Relaxed structures: Fm-3m Ni(111) on P63mc GaN(0001)A

7 cells of Ni(111) on 4 of GaN(0001)A, with [3-1-2] along [11-20]; the film is strained by −1.9% and −1.9% in the plane and +2.1% along its normal. The learned potential PET-MAD placed the film on the substrate, for up to three pairs of terminations. DFT then relaxed up to 6 Å on each side of the interface, with the rest of the substrate held and the rest of the film rigid, and the same atoms of each slab alone.

The interface (Ga36N36Ni42), relaxed in r2SCAN+rVV10:
114
Lattice="6.3647 0 0 -3.1824 5.512 0 0 0 48" pbc="T T F"
N 1.593 0.886 6.971
N -0.026 3.689 6.973
N 3.21 3.69 6.971
Ga -1.589 4.594 7.516
Ga 0.217 1.96 7.579
Ga 2.969 1.961 7.577
Ga 1.592 4.343 7.579
N -0.011 1.831 9.512
N 3.195 1.831 9.511
N -1.59 4.594 9.535
N 1.592 4.606 9.511
Ga 1.593 0.893 10.146
Ga 4.774 0.918 10.145
Ga -0.022 3.688 10.146
Ga 3.207 3.688 10.146
N 1.591 0.919 12.095
N 4.774 0.919 12.095
N 0 3.675 12.095
N 3.182 3.675 12.095
Ga 0 1.837 12.734
Ga 3.182 1.837 12.734
Ga -1.591 4.593 12.734
Ga 1.591 4.593 12.734
N 0 1.837 14.686
N 3.182 1.837 14.686
N -1.591 4.593 14.686
N 1.591 4.593 14.686
Ga 1.591 0.919 15.325
Ga 4.774 0.919 15.325
Ga 0 3.675 15.325
Ga 3.182 3.675 15.325
N 1.591 0.919 17.277
N 4.774 0.919 17.277
N 0 3.675 17.277
N 3.182 3.675 17.277
Ga 0 1.837 17.916
Ga 3.182 1.837 17.916
Ga -1.591 4.593 17.916
Ga 1.591 4.593 17.916
N 0 1.837 19.869
N 3.182 1.837 19.869
N -1.591 4.593 19.869
N 1.591 4.593 19.869
Ga 1.591 0.919 20.508
Ga 4.774 0.919 20.508
Ga 0 3.675 20.508
Ga 3.182 3.675 20.508
N 1.591 0.919 22.46
N 4.774 0.919 22.46
N 0 3.675 22.46
N 3.182 3.675 22.46
Ga 0 1.837 23.099
Ga 3.182 1.837 23.099
Ga -1.591 4.593 23.099
Ga 1.591 4.593 23.099
N 3.183 1.85 25.042
N -1.604 4.589 25.042
N 1.6 4.586 25.042
N -0.001 1.838 25.067
Ga 1.615 0.907 25.669
Ga 4.749 0.903 25.668
Ga -0.003 3.703 25.668
Ga 3.181 3.675 25.725
N 1.627 0.903 27.612
N 4.737 0.892 27.611
N -0.009 3.716 27.611
N 3.18 3.674 27.7
Ga -0.004 1.837 27.996
Ga 3.192 1.827 28.39
Ga -1.592 4.609 28.388
Ga 1.573 4.587 28.387
N -0.008 1.836 29.875
Ni 2.754 1.306 30.783
Ni 3.173 3.672 30.767
Ni -0.933 4.492 30.781
Ni 1.333 5.217 30.782
Ni 0.464 0.466 30.853
Ni 4.933 2.106 30.851
Ni 0.94 2.931 30.851
Ni 3.174 0 32.834
Ni 5.441 0.785 32.878
Ni 1.36 1.569 32.878
Ni 3.611 2.368 32.855
Ni -0.46 3.156 32.878
Ni 1.826 3.949 32.855
Ni -2.277 4.704 32.855
Ni 1.811 0.258 34.874
Ni 4.081 1.053 34.874
Ni -0.007 1.838 34.891
Ni 2.261 2.627 34.888
Ni -1.826 3.407 34.888
Ni 0.452 4.202 34.874
Ni 2.725 4.99 34.888
Ni 0.449 0.527 36.906
Ni 2.722 1.315 36.906
Ni 4.995 2.102 36.906
Ni 0.904 2.889 36.906
Ni 3.177 3.677 36.906
Ni -0.915 4.464 36.906
Ni 1.358 5.252 36.906
Ni 3.177 0.002 38.951
Ni 5.45 0.79 38.951
Ni 1.358 1.577 38.951
Ni 3.631 2.365 38.951
Ni -0.46 3.152 38.951
Ni 1.813 3.939 38.951
Ni -2.279 4.727 38.951
Ni 1.813 0.265 40.996
Ni 4.086 1.052 40.996
Ni -0.006 1.84 40.996
Ni 2.268 2.627 40.996
Ni -1.824 3.414 40.996
Ni 0.449 4.202 40.996
Ni 2.722 4.989 40.996

The strained slab of Fm-3m Ni(111) alone (Ni42), relaxed in r2SCAN+rVV10:
42
Lattice="6.3647 0 0 -3.1824 5.512 0 0 0 24" pbc="T T F"
Ni 0.445 0.526 6.952
Ni 2.718 1.314 6.952
Ni 4.991 2.101 6.952
Ni 0.9 2.888 6.952
Ni 3.173 3.676 6.952
Ni -0.919 4.463 6.952
Ni 1.354 5.251 6.952
Ni 3.176 0.003 8.961
Ni 5.449 0.791 8.961
Ni 1.357 1.578 8.961
Ni 3.63 2.365 8.961
Ni -0.461 3.153 8.961
Ni 1.812 3.94 8.961
Ni -2.28 4.728 8.961
Ni 1.811 0.264 10.988
Ni 4.084 1.052 10.988
Ni -0.007 1.839 10.988
Ni 2.266 2.626 10.988
Ni -1.826 3.414 10.988
Ni 0.447 4.201 10.988
Ni 2.72 4.989 10.988
Ni 0.446 0.524 13.023
Ni 2.719 1.312 13.023
Ni 4.992 2.099 13.023
Ni 0.901 2.886 13.023
Ni 3.174 3.674 13.023
Ni -0.918 4.461 13.023
Ni 1.355 5.249 13.023
Ni 5.447 0.787 15.068
Ni 1.355 1.574 15.068
Ni 3.628 2.362 15.068
Ni -0.463 3.149 15.068
Ni 1.81 3.936 15.068
Ni -2.282 4.724 15.068
Ni -0.009 5.511 15.068
Ni 1.81 0.262 17.113
Ni 4.083 1.049 17.113
Ni -0.009 1.837 17.113
Ni 2.265 2.624 17.113
Ni -1.827 3.412 17.113
Ni 0.446 4.199 17.113
Ni 2.719 4.986 17.113
